Relaxed structures from a DFT study of an O vacancy holding one H in amorphous In-Ga-Zn oxide (In:Ga:Zn = 3:1:1)

They can include metastable forms and reference structures, such as a clean host or a free molecule. Learned potentials proposed many of the starting structures, and made any amorphous part.

A periodic cell (Ga14HIn42O97Zn14, charge +1), relaxed in r2SCAN:
168
Lattice="12.9744 0 0 0 12.9744 0 0 0 12.9744" pbc="T T T"
Ga 11.973 4.231 0.008
O 9.079 6.723 0.004
O 2.937 7.845 0.101
O 1.576 0.765 0.292
In 1.04 6.874 0.481
O 4.627 0.414 0.586
In 3.305 1.972 0.561
O 11.868 2.399 0.639
O 10.078 4.212 0.55
O 8.045 1.512 0.739
O 5.061 3.258 0.742
In 10.501 11.697 0.835
O 0.306 4.974 1.071
O 12.382 10.671 1.133
O 5.819 7.47 1.227
Zn 5 5.203 1.322
In 1.005 12.072 1.288
In 9.927 2.23 1.405
O 2.474 10.692 1.429
O 11.729 7.331 1.532
In 6.244 9.617 1.458
Zn 9.012 5.47 1.597
O 6.997 5.073 1.677
In 6.902 2.953 1.761
Zn 3.707 7.62 1.923
O 3.41 5.715 2.243
O 9.469 10.454 2.152
O 10.267 0.267 2.269
O 6.734 11.588 2.271
O 1.341 7.77 2.388
In 5.271 12.957 2.446
O 2.718 2.295 2.493
In 12.666 9.056 2.534
Zn 12.204 5.703 2.59
O 4.371 9.271 2.732
O 8.754 3.112 2.905
Zn 6.899 6.833 2.882
O 8.936 6.715 3.047
O 5.857 1.805 3.196
In 2.419 4.165 3.212
Ga 3.055 10.498 3.232
In 8.569 12.038 3.24
O 0.433 12.843 3.171
O 7.09 8.896 3.265
O 3.532 12.347 3.426
In 9.198 8.869 3.588
Zn 11.58 0.452 3.709
O 11.079 4.723 3.809
O 1.24 10.124 3.847
O 0.746 5.207 3.914
In 2.06 0.95 3.966
Zn 1.593 6.906 4.109
O 11.32 8.717 4.057
Zn 5.29 8.681 4.404
O 8.425 0.525 4.716
Ga 5.126 2.498 4.711
O 4.067 4.024 4.661
O 6.018 6.75 4.661
O 1.34 2.763 4.823
In 9.735 5.93 4.831
O 8.946 10.645 4.846
O 11.201 1.967 4.912
In 9.063 2.531 4.869
O 3.297 7.473 4.882
Ga 0.343 11.394 4.923
O 11.565 11.903 4.922
In 12.469 3.778 5.04
O 3.72 10.318 5.173
O 3.793 1.369 5.321
Zn 4.16 12.384 5.422
O 9.053 7.818 5.541
In 4.337 5.845 5.646
O 1.56 12.576 5.663
O 6.618 2.591 5.804
O 8.611 4.447 5.809
In 2.153 9.036 5.846
Zn 7.347 10.562 5.824
O 0.706 7.424 5.913
O 5.994 11.967 5.907
In 11.714 8.242 6.014
O 6.187 9.079 6.278
O 0.352 10.08 6.342
O 11.151 6.242 6.446
In 7.253 7.274 6.393
In 10.232 11.307 6.41
In 7.357 0.549 6.549
In 2.637 2.887 6.469
Ga 7.074 4.109 6.777
O 2.544 5.124 6.894
In 11.387 1.435 7.043
O 9.231 1.813 7.088
O 12.387 3.299 7.071
O 5.941 5.609 7.095
Zn 0.844 6.038 7.241
In 4.804 10.356 7.204
O 8.348 11.678 7.317
Ga 1.989 12.706 7.449
O 10.88 9.549 7.459
O 3.787 12.218 7.543
O 4.318 3.395 7.595
O 3.252 9.055 7.616
O 1.783 1.503 7.773
O 11.486 12.43 7.761
O 8.157 6.639 8.202
In 10.21 6.149 8.301
In 12.8 10.273 8.346
O 6.426 0.945 8.396
O 7.204 3.598 8.572
Ga 3.398 4.81 8.635
O 12.754 5.676 8.768
O 1.341 11.624 8.812
Ga 5.497 2.68 8.868
In 9.111 2.452 9.128
Ga 2.603 8.36 9.134
O 5.81 10.721 9.082
O 11.346 1.813 9.233
In 12.365 3.668 9.173
O 0.773 8.522 9.187
O 3.197 6.586 9.266
Zn 10.083 9.259 9.307
In 7.74 11.761 9.303
In 4.866 12.765 9.331
O 1.905 3.867 9.424
O 10.226 4.371 9.403
In 6.624 5.753 9.382
Zn 2.389 1.949 9.586
O 10.795 7.563 9.691
O 4.901 4.49 9.825
O 9.099 0.262 9.88
O 4.261 1.696 9.86
In 11.143 12.763 9.914
O 11.545 10.646 9.999
O 8.507 9.988 10.107
In 12.731 6.994 10.376
O 1.041 0.834 10.483
O 5.867 7.441 10.604
O 3.528 8.967 10.636
Ga 1.814 12.149 10.554
In 5.756 9.494 10.823
O 3.604 11.971 10.824
O 6.524 12.589 10.962
O 8.968 2.629 11.189
Ga 1.685 4.249 11.236
O 7.582 5.363 11.158
H 6.144 2.765 11.345
In 3.769 6.855 11.321
O 12.94 3.486 11.38
In 9.471 4.721 11.487
O 1.594 6.046 11.504
In 8.112 0.761 11.796
Ga 5.004 3.776 11.753
O 1.243 10.959 11.85
O 11.425 5.791 11.867
In 12.3 10.151 11.906
O 3.079 3.33 11.96
Ga 8.774 10.023 11.958
O 11.687 12.597 12.045
In 12.915 1.386 12.162
O 12.799 8.128 12.162
Zn 5.046 12.225 12.195
O 4.97 5.553 12.356
O 10.402 9.274 12.423
In 6.971 6.857 12.506
O 7.279 9.12 12.485
In 2.945 9.886 12.526
O 8.925 11.797 12.465
O 5.001 10.314 12.691
Ga 10.805 7.429 12.869

A periodic cell (Ga14HIn42O97Zn14, charge +1), relaxed in HSE06:
168
Lattice="12.9744 0 0 0 12.9744 0 0 0 12.9744" pbc="T T T"
O 9.083 6.805 0.039
O 2.878 7.835 0.133
O 1.539 0.787 0.334
O 10.047 4.221 0.531
In 0.958 6.884 0.458
O 4.575 0.407 0.59
In 3.288 1.989 0.578
O 11.809 2.393 0.557
O 8.032 1.549 0.707
O 5.047 3.273 0.755
In 10.503 11.678 0.854
O 0.256 4.98 1.037
O 12.395 10.68 1.144
O 5.927 7.47 1.178
Zn 5.049 5.282 1.302
In 1.008 12.087 1.32
In 9.907 2.225 1.389
In 6.218 9.598 1.444
O 2.457 10.698 1.448
O 11.769 7.349 1.503
Zn 8.973 5.503 1.565
In 6.888 2.95 1.768
O 6.999 5.041 1.759
Zn 3.472 7.625 2.05
O 9.485 10.456 2.184
O 10.266 0.261 2.258
O 3.46 5.701 2.281
O 6.723 11.584 2.261
O 1.32 7.73 2.409
In 5.265 12.95 2.423
O 2.704 2.296 2.507
Zn 12.193 5.675 2.578
In 12.67 9.063 2.55
O 4.344 9.24 2.717
O 8.758 3.06 2.904
Zn 6.912 6.853 2.879
O 8.952 6.725 3.055
O 5.848 1.788 3.184
In 2.468 4.163 3.225
Ga 3.061 10.498 3.244
In 8.552 12.017 3.246
O 0.454 12.854 3.19
O 7.088 8.928 3.256
O 3.555 12.335 3.441
In 9.193 8.866 3.603
Zn 11.575 0.42 3.712
O 11.097 4.737 3.848
O 1.244 10.116 3.847
O 0.756 5.142 3.89
In 2.075 0.951 3.984
O 11.326 8.687 4.061
Zn 1.495 6.866 4.171
Zn 5.327 8.731 4.391
O 8.422 0.509 4.715
Ga 5.137 2.479 4.708
O 4.089 4.012 4.672
O 5.989 6.799 4.652
In 9.716 5.917 4.836
O 11.196 1.95 4.912
In 9.062 2.51 4.857
O 1.36 2.745 4.862
O 3.226 7.428 4.876
O 8.956 10.642 4.858
Ga 0.373 11.383 4.943
O 11.594 11.87 4.924
In 12.481 3.734 5.029
O 3.742 10.276 5.17
O 3.805 1.361 5.322
Zn 4.174 12.372 5.431
O 9.016 7.801 5.533
In 4.339 5.848 5.614
O 1.593 12.566 5.667
O 6.618 2.567 5.803
O 8.592 4.424 5.777
In 2.175 9.007 5.859
Zn 7.373 10.565 5.87
O 6.003 11.958 5.931
O 0.677 7.415 5.955
In 11.692 8.215 6.019
O 6.202 9.087 6.305
In 7.224 7.27 6.384
O 0.417 10.079 6.355
In 10.252 11.31 6.404
In 7.362 0.54 6.545
In 2.668 2.877 6.483
O 11.087 6.255 6.474
Ga 7.066 4.095 6.764
O 2.58 5.122 6.904
In 11.361 1.448 7.045
O 5.935 5.593 7.049
O 9.223 1.818 7.083
O 12.368 3.292 7.065
In 4.812 10.345 7.217
Zn 0.885 6.025 7.279
O 8.373 11.691 7.322
O 10.924 9.563 7.431
O 3.796 12.194 7.548
Ga 2.005 12.702 7.454
O 4.335 3.38 7.603
O 3.271 9.036 7.628
O 11.464 12.461 7.743
O 1.831 1.495 7.783
O 8.109 6.633 8.192
In 10.145 6.15 8.305
In 12.851 10.235 8.342
O 6.451 0.928 8.395
O 7.21 3.595 8.558
Ga 3.429 4.806 8.64
O 12.786 5.646 8.79
O 1.336 11.634 8.81
Ga 5.517 2.687 8.88
In 9.1 2.441 9.112
Ga 2.624 8.338 9.147
O 5.82 10.72 9.09
O 11.338 1.811 9.236
In 12.328 3.667 9.163
O 0.796 8.49 9.176
O 3.217 6.576 9.3
Zn 10.127 9.281 9.287
In 7.739 11.778 9.294
In 4.881 12.773 9.314
O 1.952 3.87 9.43
O 10.21 4.369 9.383
In 6.608 5.763 9.393
Zn 2.42 1.956 9.599
O 10.799 7.562 9.642
O 4.932 4.492 9.813
O 9.104 0.262 9.884
O 4.299 1.693 9.866
In 11.134 12.749 9.889
O 11.595 10.648 9.968
O 8.579 10.052 10.082
In 12.709 6.987 10.356
O 1.096 0.831 10.513
Ga 1.832 12.133 10.549
O 5.861 7.471 10.601
O 3.511 8.953 10.669
In 5.702 9.516 10.828
O 3.624 11.971 10.786
O 6.534 12.591 10.967
O 7.639 5.454 11.134
O 8.924 2.635 11.152
Ga 1.676 4.257 11.223
H 6.149 2.804 11.356
O 12.937 3.484 11.352
In 3.747 6.859 11.36
In 9.464 4.689 11.467
O 1.57 6.049 11.51
In 8.113 0.764 11.789
Ga 4.984 3.779 11.783
O 11.387 5.792 11.844
O 1.266 10.936 11.837
Ga 8.782 10.08 11.929
In 12.305 10.188 11.897
O 3.062 3.336 11.973
O 11.708 12.571 12.006
In 12.917 1.371 12.143
O 12.748 8.139 12.121
Zn 5.028 12.24 12.182
O 4.97 5.562 12.334
In 7.024 6.957 12.443
O 7.267 9.202 12.425
O 10.404 9.331 12.423
O 8.946 11.834 12.486
In 2.929 9.864 12.568
O 4.967 10.32 12.701
Ga 11.943 4.227 12.942
Ga 10.806 7.468 12.857

A periodic cell (Ga14HIn42O97Zn14, charge +1), relaxed in r2SCAN:
168
Lattice="12.9744 0 0 0 12.9744 0 0 0 12.9744" pbc="T T T"
O 5.235 2.689 0.12
O 9.055 6.888 0.144
O 2.906 7.799 0.208
H 6.101 0.108 0.394
In 3.131 1.898 0.48
O 11.707 2.463 0.462
O 9.959 4.257 0.484
In 0.943 6.912 0.457
O 1.171 1.099 0.604
O 8.144 1.509 0.702
O 3.597 12.867 0.678
In 10.538 11.724 0.867
O 0.241 4.987 1.006
O 12.429 10.775 1.141
O 6.008 7.457 1.199
In 1.238 12.158 1.225
Zn 5.107 5.594 1.365
In 9.928 2.263 1.456
O 11.815 7.394 1.485
In 6.232 9.62 1.487
In 6.854 2.887 1.578
Zn 8.897 5.467 1.562
O 2.242 10.42 1.563
O 6.914 4.953 1.682
O 9.422 10.472 2.115
In 5.166 12.935 2.115
Zn 3.343 7.647 2.205
O 10.289 0.28 2.294
O 3.487 5.704 2.311
O 2.941 2.322 2.498
O 1.309 7.678 2.466
In 12.786 9.168 2.535
O 6.601 11.515 2.468
Zn 12.197 5.715 2.558
O 4.368 9.21 2.744
O 8.703 3.134 2.886
Zn 6.945 6.899 2.927
O 5.78 1.775 2.994
O 8.931 6.691 3.046
In 2.474 4.157 3.23
In 8.5 12.035 3.216
O 0.546 12.769 3.213
O 7.13 8.907 3.297
Ga 3.085 10.475 3.284
O 3.596 12.294 3.438
In 9.255 8.882 3.553
Zn 11.663 0.404 3.671
O 11.095 4.692 3.761
In 2.155 0.944 3.927
O 0.737 5.134 3.875
O 11.378 8.724 4.012
O 1.305 10.064 3.97
Zn 1.415 6.858 4.249
Zn 5.362 8.773 4.427
Ga 5.162 2.467 4.565
O 8.392 0.526 4.68
O 4.094 4.004 4.715
O 6.016 6.791 4.673
In 9.043 2.519 4.824
O 1.399 2.738 4.806
In 9.735 5.867 4.794
O 8.994 10.646 4.82
O 11.201 1.939 4.869
O 3.192 7.421 4.85
O 11.647 11.902 4.934
In 12.487 3.714 4.997
Ga 0.443 11.441 4.959
O 3.812 10.256 5.198
O 3.874 1.358 5.295
Zn 4.243 12.369 5.379
O 9.139 7.804 5.525
In 4.331 5.875 5.631
O 6.617 2.59 5.718
O 1.654 12.633 5.697
O 8.592 4.439 5.792
Zn 7.404 10.566 5.819
In 2.175 9.021 5.876
O 0.633 7.446 5.987
In 11.595 8.167 5.988
O 6.026 11.935 5.974
O 6.261 9.084 6.299
In 2.728 2.874 6.44
O 11.139 6.139 6.428
In 7.299 7.28 6.376
O 0.499 10.181 6.41
In 10.287 11.285 6.375
In 7.367 0.54 6.521
Ga 7.031 4.109 6.72
O 2.56 5.134 6.911
In 11.371 1.399 7.002
O 9.229 1.795 7.044
O 12.406 3.235 7.04
O 5.928 5.626 7.099
In 4.84 10.347 7.218
Zn 0.845 6.027 7.273
O 8.404 11.685 7.292
O 10.946 9.542 7.426
Ga 2.058 12.723 7.487
O 3.331 8.978 7.626
O 3.842 12.211 7.595
O 4.34 3.415 7.673
O 11.491 12.419 7.741
O 1.96 1.53 7.844
O 8.161 6.656 8.191
In 10.191 6.091 8.282
O 6.443 0.997 8.355
In 12.891 10.239 8.356
O 7.224 3.637 8.516
Ga 3.421 4.807 8.648
O 12.758 5.631 8.785
Ga 5.575 2.685 8.864
O 1.334 11.709 8.877
In 9.063 2.382 9.076
In 12.328 3.629 9.125
Ga 2.666 8.3 9.144
O 0.838 8.449 9.126
O 5.85 10.667 9.069
O 11.345 1.766 9.239
O 3.342 6.548 9.323
Zn 10.157 9.251 9.274
In 7.773 11.687 9.266
O 10.199 4.306 9.38
In 6.618 5.795 9.373
In 4.949 12.793 9.352
O 1.976 3.883 9.453
Zn 2.562 2.003 9.643
O 10.812 7.533 9.608
O 9.085 0.237 9.858
O 5.013 4.388 9.948
In 11.101 12.687 9.859
O 11.622 10.594 9.976
O 4.457 1.771 10.062
O 8.626 9.995 10.093
In 12.714 7.02 10.357
O 5.843 7.488 10.64
Ga 1.929 12.172 10.585
O 1.337 0.922 10.689
O 3.473 8.957 10.699
O 3.721 11.948 10.802
In 5.664 9.578 10.865
O 6.537 12.501 10.898
O 8.649 2.634 11.079
O 7.64 5.489 11.128
Ga 1.565 4.316 11.208
O 12.847 3.532 11.293
In 9.424 4.614 11.419
In 3.752 6.885 11.418
O 1.547 6.11 11.47
Ga 4.745 3.817 11.738
In 8.059 0.69 11.798
O 11.357 5.861 11.85
Ga 8.817 10.067 11.945
In 12.348 10.244 11.934
O 1.323 11.071 11.948
O 11.707 12.577 11.936
In 12.822 1.414 12.063
O 2.899 3.432 12.063
O 12.858 8.221 12.095
Zn 5.011 12.312 12.311
O 4.904 5.523 12.42
In 7.085 7.032 12.415
O 7.264 9.248 12.438
O 10.44 9.318 12.418
O 8.982 11.824 12.473
In 2.922 9.842 12.642
O 4.946 10.318 12.767
Ga 11.88 4.287 12.926
Ga 10.781 7.485 12.886

A periodic cell (Ga14HIn42O97Zn14, charge +1), relaxed in HSE06:
168
Lattice="12.9744 0 0 0 12.9744 0 0 0 12.9744" pbc="T T T"
O 5.214 2.71 0.137
O 9.08 6.943 0.159
O 2.859 7.816 0.202
H 6.135 0.121 0.403
O 11.684 2.464 0.414
In 0.909 6.924 0.447
In 3.118 1.897 0.496
O 9.95 4.262 0.472
O 1.17 1.059 0.581
O 8.146 1.559 0.66
O 3.626 12.895 0.688
In 10.529 11.69 0.893
O 0.208 5.004 0.984
O 6.041 7.463 1.167
O 12.427 10.764 1.152
Zn 5.125 5.606 1.328
In 1.206 12.153 1.261
In 9.928 2.253 1.437
Zn 8.892 5.497 1.538
O 11.816 7.405 1.484
In 6.218 9.619 1.486
In 6.853 2.891 1.571
O 2.261 10.457 1.558
O 6.919 4.946 1.698
In 5.182 12.939 2.112
Zn 3.31 7.641 2.205
O 9.438 10.468 2.165
O 10.296 0.273 2.28
O 3.522 5.708 2.327
O 2.888 2.33 2.497
O 1.281 7.671 2.47
O 6.608 11.514 2.454
Zn 12.204 5.703 2.559
In 12.758 9.153 2.557
O 4.355 9.204 2.732
O 8.721 3.095 2.879
Zn 6.948 6.899 2.929
O 5.768 1.788 2.979
O 8.934 6.684 3.061
In 2.509 4.168 3.234
In 8.491 12.008 3.242
O 0.559 12.787 3.227
O 7.125 8.911 3.281
Ga 3.089 10.481 3.281
O 3.614 12.294 3.444
In 9.238 8.869 3.581
Zn 11.654 0.383 3.68
O 11.123 4.722 3.813
In 2.166 0.948 3.943
O 0.764 5.102 3.867
O 11.362 8.695 4.033
O 1.304 10.065 3.96
Zn 1.39 6.843 4.259
Zn 5.367 8.791 4.422
Ga 5.172 2.462 4.562
O 8.387 0.514 4.682
O 4.109 4.001 4.709
O 5.992 6.815 4.669
In 9.04 2.503 4.811
O 1.414 2.727 4.841
In 9.719 5.859 4.809
O 8.994 10.635 4.848
O 11.196 1.934 4.872
O 3.163 7.397 4.868
O 11.667 11.871 4.932
In 12.504 3.686 4.991
Ga 0.466 11.436 4.971
O 3.823 10.235 5.193
O 3.885 1.359 5.291
Zn 4.255 12.362 5.382
O 9.087 7.78 5.529
In 4.332 5.869 5.614
O 6.616 2.574 5.718
O 1.679 12.627 5.697
O 8.577 4.417 5.765
In 2.19 9.007 5.873
Zn 7.42 10.561 5.878
O 0.617 7.443 6.001
In 11.585 8.144 6.001
O 6.035 11.931 5.988
O 6.26 9.087 6.322
In 7.259 7.273 6.381
O 0.561 10.193 6.428
In 10.306 11.288 6.376
In 7.369 0.533 6.521
In 2.751 2.864 6.452
O 11.075 6.164 6.471
Ga 7.028 4.096 6.715
O 2.589 5.132 6.917
In 11.343 1.425 7.003
O 9.213 1.801 7.042
O 12.38 3.244 7.035
O 5.923 5.609 7.065
In 4.84 10.341 7.229
Zn 0.878 6.024 7.289
O 8.423 11.695 7.305
O 10.986 9.555 7.405
Ga 2.075 12.716 7.487
O 3.333 8.978 7.63
O 3.854 12.194 7.605
O 4.356 3.412 7.673
O 11.468 12.459 7.723
O 1.997 1.518 7.843
O 8.103 6.657 8.204
O 6.444 0.985 8.35
In 10.117 6.11 8.298
In 12.938 10.209 8.358
O 7.221 3.632 8.508
Ga 3.446 4.804 8.65
O 12.805 5.611 8.805
Ga 5.582 2.674 8.859
O 1.341 11.707 8.872
In 9.053 2.373 9.067
In 12.274 3.648 9.117
Ga 2.685 8.289 9.149
O 0.858 8.432 9.143
O 5.858 10.662 9.08
O 11.316 1.783 9.229
O 3.363 6.545 9.337
Zn 10.195 9.275 9.265
In 7.776 11.698 9.267
O 10.172 4.323 9.371
In 6.607 5.786 9.407
In 4.954 12.792 9.355
O 2.023 3.886 9.462
O 10.819 7.539 9.575
Zn 2.561 2 9.653
In 11.107 12.693 9.836
O 9.095 0.233 9.865
O 11.657 10.603 9.95
O 5.033 4.376 9.952
O 4.468 1.765 10.053
O 8.667 10.034 10.084
In 12.699 7.004 10.345
Ga 1.926 12.163 10.584
O 1.323 0.907 10.678
O 5.848 7.494 10.665
O 3.48 8.95 10.707
O 3.72 11.96 10.796
In 5.649 9.576 10.864
O 6.55 12.511 10.889
O 8.626 2.634 11.05
O 7.67 5.536 11.138
Ga 1.558 4.318 11.193
O 12.845 3.528 11.268
In 9.407 4.586 11.415
In 3.735 6.895 11.432
O 1.531 6.11 11.476
Ga 4.708 3.801 11.736
In 8.063 0.692 11.791
O 11.331 5.851 11.827
Ga 8.822 10.108 11.93
In 12.344 10.259 11.921
O 1.325 11.032 11.924
O 11.721 12.57 11.898
In 12.825 1.405 12.055
O 2.869 3.395 12.053
O 12.775 8.202 12.085
Zn 5.014 12.318 12.312
O 4.834 5.505 12.407
In 7.14 7.1 12.397
O 7.268 9.29 12.414
O 10.44 9.37 12.427
O 8.994 11.848 12.498
In 2.926 9.853 12.652
O 4.944 10.313 12.761
Ga 11.867 4.291 12.897
Ga 10.808 7.516 12.869

A periodic cell (Ga14HIn42O97Zn14, charge +1), relaxed in r2SCAN:
168
Lattice="12.9744 0 0 0 12.9744 0 0 0 12.9744" pbc="T T T"
O 5.325 2.663 0.041
Ga 10.627 7.328 0.037
H 7.632 4.154 0.052
O 8.953 6.684 0.341
O 2.972 7.765 0.257
O 1.52 0.861 0.361
O 10.124 4.198 0.39
In 3.344 1.884 0.502
In 0.963 6.892 0.481
O 11.925 2.437 0.643
O 4.286 0.072 0.704
O 8.175 1.377 0.725
In 10.54 11.737 0.836
O 0.288 4.98 1.1
O 12.386 10.703 1.14
O 6.018 7.432 1.203
In 1.071 12.081 1.235
In 10.008 2.206 1.367
In 6.914 2.982 1.449
Zn 5.083 5.594 1.423
In 6.191 9.578 1.436
O 11.79 7.405 1.514
O 2.357 10.548 1.5
Zn 8.804 5.238 1.766
O 9.516 10.448 2.124
O 3.38 5.71 2.232
O 6.747 11.576 2.201
O 10.325 0.267 2.288
O 6.698 4.943 2.252
Zn 3.326 7.656 2.261
In 5.304 12.957 2.446
O 2.899 2.345 2.467
O 1.283 7.72 2.481
Zn 12.163 5.705 2.59
In 12.695 9.124 2.579
O 8.831 3.256 2.73
O 4.367 9.24 2.744
O 5.841 1.906 2.956
Zn 6.931 6.874 2.975
O 8.935 6.679 3.12
In 2.395 4.186 3.18
In 8.58 12.043 3.176
O 0.51 12.846 3.15
O 7.119 8.95 3.273
Ga 3.069 10.499 3.259
O 3.576 12.318 3.458
In 9.239 8.875 3.565
Zn 11.667 0.452 3.694
In 2.132 0.977 3.898
O 11.072 4.739 3.851
O 0.697 5.144 3.923
O 1.272 10.114 3.915
O 11.35 8.71 4.095
Zn 1.317 6.882 4.267
Zn 5.37 8.847 4.421
Ga 5.149 2.58 4.507
O 8.328 0.607 4.566
In 9.028 2.578 4.711
O 4.027 4.064 4.697
O 5.945 6.905 4.72
O 1.36 2.742 4.802
O 3.114 7.424 4.802
O 9.002 10.697 4.805
O 11.163 1.97 4.867
In 9.72 5.907 4.896
O 11.658 11.934 4.943
Ga 0.439 11.437 4.975
In 12.467 3.733 5.052
O 3.878 1.418 5.221
O 3.789 10.258 5.19
Zn 4.167 12.427 5.44
In 4.278 5.924 5.636
O 9.129 7.879 5.559
O 6.564 2.609 5.708
O 8.529 4.423 5.715
O 1.667 12.648 5.654
Zn 7.402 10.638 5.796
In 2.159 9.008 5.871
O 6.015 12.01 5.853
O 0.567 7.449 6.03
In 11.505 8.118 6.076
O 6.279 9.169 6.305
In 2.732 2.904 6.405
In 7.267 7.341 6.364
O 0.558 10.227 6.433
In 10.291 11.311 6.384
In 7.344 0.592 6.465
O 11.025 6.134 6.608
Ga 6.993 4.128 6.691
O 2.528 5.16 6.925
In 11.321 1.421 7.009
O 9.185 1.792 7.007
O 12.347 3.25 7.09
O 5.895 5.645 7.085
In 4.81 10.35 7.199
O 8.383 11.728 7.263
Zn 0.803 6.06 7.362
O 10.963 9.594 7.448
Ga 2.019 12.716 7.464
O 3.369 8.906 7.594
O 3.826 12.214 7.552
O 4.34 3.424 7.664
O 1.973 1.526 7.785
O 11.478 12.453 7.753
O 8.121 6.704 8.141
O 6.46 0.97 8.368
In 12.906 10.201 8.374
O 7.215 3.644 8.471
In 10.087 6.085 8.509
Ga 3.414 4.798 8.635
Ga 5.579 2.686 8.861
O 12.788 5.608 8.91
O 1.335 11.685 8.851
In 8.999 2.344 9.038
O 0.857 8.385 9.047
Ga 2.687 8.25 9.123
O 5.824 10.693 9.062
In 12.218 3.647 9.195
In 7.759 11.669 9.243
O 11.241 1.783 9.252
In 6.572 5.846 9.314
O 3.379 6.515 9.339
Zn 10.17 9.272 9.277
In 4.921 12.797 9.336
O 2.012 3.86 9.465
Zn 2.527 1.976 9.599
O 10.112 4.264 9.553
O 10.903 7.595 9.619
O 9.088 0.168 9.88
In 11.137 12.715 9.894
O 4.424 1.76 10.016
O 5.069 4.372 9.95
O 11.642 10.622 10.01
O 8.6 9.959 10.061
In 12.775 7.061 10.449
O 1.145 0.931 10.516
O 5.787 7.463 10.631
Ga 1.844 12.21 10.576
O 3.451 8.934 10.673
In 5.643 9.531 10.836
O 3.636 11.993 10.755
O 7.922 5.861 10.857
O 8.301 2.502 10.965
O 6.487 12.441 10.983
Ga 1.615 4.287 11.21
O 12.871 3.542 11.344
O 1.639 6.067 11.518
In 3.765 6.852 11.462
In 9.008 4.349 11.603
Ga 4.788 3.826 11.725
In 8.07 0.579 11.804
Ga 8.843 9.954 11.911
In 12.338 10.161 11.948
O 11.61 6.049 12.006
O 0.388 8.393 12.048
O 1.266 11.131 11.955
O 11.679 12.651 12.017
In 12.921 1.427 12.143
O 2.956 3.421 12.086
Zn 4.978 12.154 12.22
O 5.043 5.517 12.439
In 7.071 6.984 12.407
O 10.453 9.121 12.357
O 7.268 9.188 12.413
O 9.009 11.707 12.434
In 2.787 9.75 12.577
O 4.882 10.225 12.714
Ga 11.964 4.318 12.926
